Relaxed structures from a DFT study of an interstitial N2 molecule in amorphous In-Zn oxide (In:Zn = 1:3)

They can include metastable forms and reference structures, such as a clean host or a free molecule. Learned potentials proposed many of the starting structures, and made any amorphous part.

A periodic cell (In18N2O81Zn54), relaxed in r2SCAN:
155
Lattice="12.4215 0 0 0 12.4215 0 0 0 12.4215" pbc="T T T"
In 9.317 1.063 0.011
Zn 7.335 4.144 0.121
O 3.214 7.289 0.173
Zn 1.265 7.631 0.18
O 10.395 6.597 0.259
Zn 4.775 11.149 0.297
O 0.858 9.675 0.438
O 10.329 11.708 0.473
O 5.953 0.338 0.645
O 1.729 4.531 0.618
Zn 10.514 4.579 0.612
In 3.781 5.166 0.573
Zn 1.043 2.581 0.66
O 0.202 0.757 0.794
O 5.424 9.267 0.821
In 4.56 1.827 1.013
In 1.917 12.154 1.442
O 7.675 7.037 1.515
O 8.146 10.674 1.532
O 2.617 1.755 1.643
O 11.755 3.435 1.633
O 8.75 4.281 1.59
O 5.127 3.684 1.713
O 0.492 6.989 1.833
Zn 11.035 7.525 1.78
O 8.67 1.247 1.954
Zn 6.208 5.815 1.972
In 4.035 8.274 2.032
In 7.149 8.97 2.104
O 3.764 11.345 2.126
Zn 7.246 12.34 2.119
Zn 10.024 10.966 2.243
Zn 11.564 1.458 2.263
In 0.628 5.003 2.446
O 4.364 6.237 2.424
Zn 0.58 9.358 2.418
O 11.029 9.321 2.598
Zn 8.79 5.893 2.78
Zn 8.512 2.893 2.95
O 2.341 8.671 3.128
O 1.111 11.168 3.141
O 10.423 6.562 3.391
O 10.697 12.41 3.373
Zn 2.224 2.362 3.499
Zn 5.14 3.085 3.506
O 2.362 4.327 3.483
O 5.614 8.62 3.61
Zn 4.492 12.339 3.643
O 0.413 1.743 3.847
O 7.131 5.739 3.836
O 8.268 8.852 3.847
O 6.447 12.008 3.866
O 6.94 2.524 4.073
Zn 3.837 5.575 4.144
Zn 2.681 10.39 4.056
O 3.943 1.691 4.158
Zn 0.031 12.251 4.304
Zn 9.438 0.678 4.54
O 12.337 4.686 4.484
In 10.157 8.491 4.472
O 9.663 2.677 4.64
Zn 5.991 10.238 4.742
Zn 11.631 2.906 4.824
Zn 1.671 7.851 4.801
Zn 6.845 4.285 5.024
In 7.132 7.537 5.041
O 4.875 4.265 5.089
O 12.181 8.028 5.104
O 4.214 10.985 5.099
Zn 11.297 6.152 5.179
Zn 6.637 0.971 5.281
Zn 1.66 4.6 5.359
N 2.152 0.253 5.552
O 2.684 6.41 5.569
O 9.172 6.871 5.835
O 1.947 9.545 5.847
Zn 4.042 2.745 6.006
O 8.39 0.364 6.09
O 12.209 11.806 6.105
O 7.058 9.538 6.241
O 10.223 9.684 6.197
In 12.325 9.761 6.396
N 2.45 0.737 6.489
O 2.321 3.338 6.559
O 5.742 6.861 6.58
O 5.39 1.517 6.771
O 11.309 2.473 6.786
In 9.23 2.83 6.783
O 7.392 3.843 6.798
Zn 3.477 10.313 6.75
Zn 3.798 7.294 6.973
In 8.704 10.814 6.964
O 11.819 5.868 7.071
Zn 11.584 0.614 7.401
Zn 6.579 5.439 7.636
Zn 1.17 5.905 7.798
In 9.698 6.474 7.79
O 4.477 9.024 7.82
Zn 11.683 4.038 7.916
In 6.471 8.44 8.045
Zn 1.723 2.554 8.232
Zn 4.383 0.569 8.295
In 6.553 2.439 8.3
O 9.812 4.408 8.306
O 10.196 11.835 8.298
O 3.216 11.458 8.377
O 2.475 7.058 8.459
O 0.337 9.823 8.452
O 7.699 6.793 8.572
O 0.578 1.015 8.682
O 8.578 2.1 8.693
O 7.859 9.951 8.813
Zn 1.338 11.646 8.809
O 0.9 4.267 8.867
O 3.426 2.086 9.078
O 5.882 4.282 9.127
O 6.073 0.64 9.361
O 10.48 7.522 9.362
Zn 1.029 8.288 9.377
Zn 11.253 10.626 9.428
Zn 4.049 10.04 9.48
Zn 9.291 0.514 9.57
Zn 6.862 11.297 9.85
Zn 9.099 8.739 9.919
Zn 4.262 3.627 10.02
O 5.46 7.464 10.063
In 9.431 3.591 10.245
Zn 6.563 5.834 10.392
In 3.42 7.105 10.438
O 2.586 9.099 10.353
O 0.353 11.552 10.61
Zn 12.378 1.12 10.689
O 10.486 1.667 10.76
O 3.216 5.035 10.802
O 0.73 6.879 10.814
O 5.376 10.495 10.784
Zn 2.982 1.309 10.863
In 1.047 4.573 10.946
Zn 11.153 6.548 10.863
O 10.403 9.854 10.927
O 8.187 12.166 11.043
O 1.356 2.418 11.143
O 11.237 4.524 11.13
O 8.316 5.258 11.083
Zn 6.449 1.231 11.255
O 4.686 2.277 11.435
Zn 1.924 10.538 11.41
Zn 6.031 8.733 11.452
O 7.972 8.678 11.542
O 7.928 2.539 11.604
O 3.021 12.059 11.929
Zn 8.842 10.497 12.051
Zn 8.531 6.907 12.193
Zn 11.743 10.694 12.163
O 5.84 5.42 12.325

A periodic cell (In18N2O81Zn54), relaxed in HSE06:
155
Lattice="12.4215 0 0 0 12.4215 0 0 0 12.4215" pbc="T T T"
Zn 7.363 4.143 0.123
O 3.217 7.279 0.175
Zn 1.265 7.61 0.187
O 10.397 6.604 0.269
Zn 4.77 11.152 0.303
O 0.829 9.65 0.421
O 10.32 11.707 0.468
O 1.742 4.524 0.614
Zn 10.52 4.586 0.621
In 3.784 5.165 0.578
O 5.936 0.351 0.651
Zn 1.036 2.57 0.658
O 0.209 0.743 0.816
O 5.415 9.266 0.83
In 4.553 1.836 1.003
In 1.928 12.17 1.448
O 7.665 7.048 1.516
O 8.141 10.665 1.534
O 2.622 1.754 1.638
O 11.767 3.44 1.637
O 8.754 4.288 1.607
O 5.093 3.671 1.721
O 0.495 6.95 1.834
Zn 11.053 7.512 1.804
O 8.67 1.253 1.916
Zn 6.206 5.825 1.98
In 4.039 8.267 2.031
In 7.146 8.972 2.108
O 3.753 11.353 2.132
Zn 7.249 12.342 2.11
Zn 10.024 10.967 2.239
Zn 11.571 1.449 2.271
In 0.641 4.983 2.444
O 4.362 6.24 2.418
Zn 0.58 9.388 2.401
O 11.032 9.323 2.608
Zn 8.784 5.91 2.783
Zn 8.518 2.873 2.947
O 2.343 8.671 3.108
O 1.118 11.177 3.131
O 10.411 6.578 3.411
O 10.679 12.415 3.38
Zn 2.225 2.358 3.495
Zn 5.14 3.075 3.511
O 2.359 4.323 3.483
O 5.621 8.619 3.599
Zn 4.496 12.334 3.65
O 7.134 5.749 3.846
O 8.272 8.829 3.841
O 0.409 1.745 3.856
O 6.444 12.011 3.858
Zn 2.686 10.383 4.042
O 6.944 2.527 4.073
Zn 3.835 5.577 4.14
O 3.939 1.686 4.16
Zn 0.021 12.246 4.29
O 12.338 4.691 4.48
In 10.157 8.495 4.475
Zn 9.456 0.675 4.588
O 9.66 2.67 4.664
Zn 5.995 10.235 4.733
Zn 11.634 2.915 4.833
Zn 1.67 7.866 4.795
Zn 6.838 4.283 5.021
In 7.144 7.536 5.042
O 4.874 4.268 5.078
O 12.179 8.042 5.113
O 4.216 10.973 5.095
Zn 11.318 6.167 5.189
Zn 6.643 0.968 5.281
Zn 1.665 4.609 5.352
N 2.16 0.25 5.552
O 2.684 6.421 5.56
O 1.942 9.555 5.839
O 9.182 6.882 5.855
Zn 4.04 2.759 6.003
O 8.367 0.305 6.087
O 12.208 11.805 6.095
O 7.067 9.52 6.228
O 10.229 9.696 6.182
In 12.326 9.769 6.389
N 2.448 0.726 6.486
O 2.316 3.349 6.563
O 5.752 6.858 6.573
Zn 3.479 10.308 6.747
O 5.395 1.537 6.776
O 11.299 2.486 6.798
In 9.243 2.89 6.793
O 7.403 3.862 6.796
Zn 3.804 7.282 6.975
In 8.705 10.795 6.958
O 11.835 5.871 7.084
Zn 11.579 0.615 7.39
Zn 6.586 5.449 7.651
Zn 1.184 5.885 7.835
In 9.698 6.485 7.799
O 4.49 9.018 7.814
Zn 11.685 4.053 7.925
In 6.475 8.441 8.02
Zn 1.729 2.554 8.237
Zn 4.393 0.579 8.305
In 6.564 2.446 8.286
O 9.815 4.427 8.322
O 10.188 11.84 8.291
O 0.336 9.817 8.438
O 3.229 11.458 8.375
O 2.486 7.052 8.471
O 7.697 6.815 8.564
O 0.579 1.005 8.667
O 8.581 2.124 8.671
O 7.844 9.955 8.791
Zn 1.345 11.639 8.796
O 0.897 4.256 8.891
O 3.421 2.078 9.09
O 5.882 4.269 9.123
O 6.09 0.658 9.352
O 10.461 7.512 9.373
Zn 1.051 8.293 9.374
Zn 11.255 10.633 9.41
Zn 4.048 10.027 9.475
Zn 9.28 0.532 9.55
Zn 6.855 11.299 9.845
Zn 9.083 8.742 9.915
Zn 4.261 3.622 10.023
O 5.446 7.45 10.083
In 9.431 3.6 10.252
Zn 6.542 5.82 10.414
In 3.418 7.098 10.449
O 2.592 9.093 10.361
O 0.355 11.549 10.597
Zn 12.371 1.123 10.653
O 10.476 1.671 10.753
O 3.219 5.035 10.809
O 0.732 6.863 10.812
O 5.375 10.494 10.777
Zn 2.97 1.307 10.875
Zn 11.158 6.543 10.87
O 10.387 9.87 10.902
In 1.052 4.568 10.959
O 8.184 12.169 11.029
O 1.341 2.413 11.146
O 11.234 4.517 11.137
O 8.313 5.261 11.083
Zn 6.446 1.239 11.253
O 4.677 2.268 11.435
Zn 1.909 10.526 11.422
Zn 6.027 8.738 11.454
O 7.968 8.678 11.54
O 7.939 2.54 11.589
O 3.006 12.045 11.939
Zn 8.837 10.497 12.047
Zn 11.729 10.696 12.138
Zn 8.538 6.913 12.205
O 5.843 5.396 12.345
In 9.31 1.049 12.408
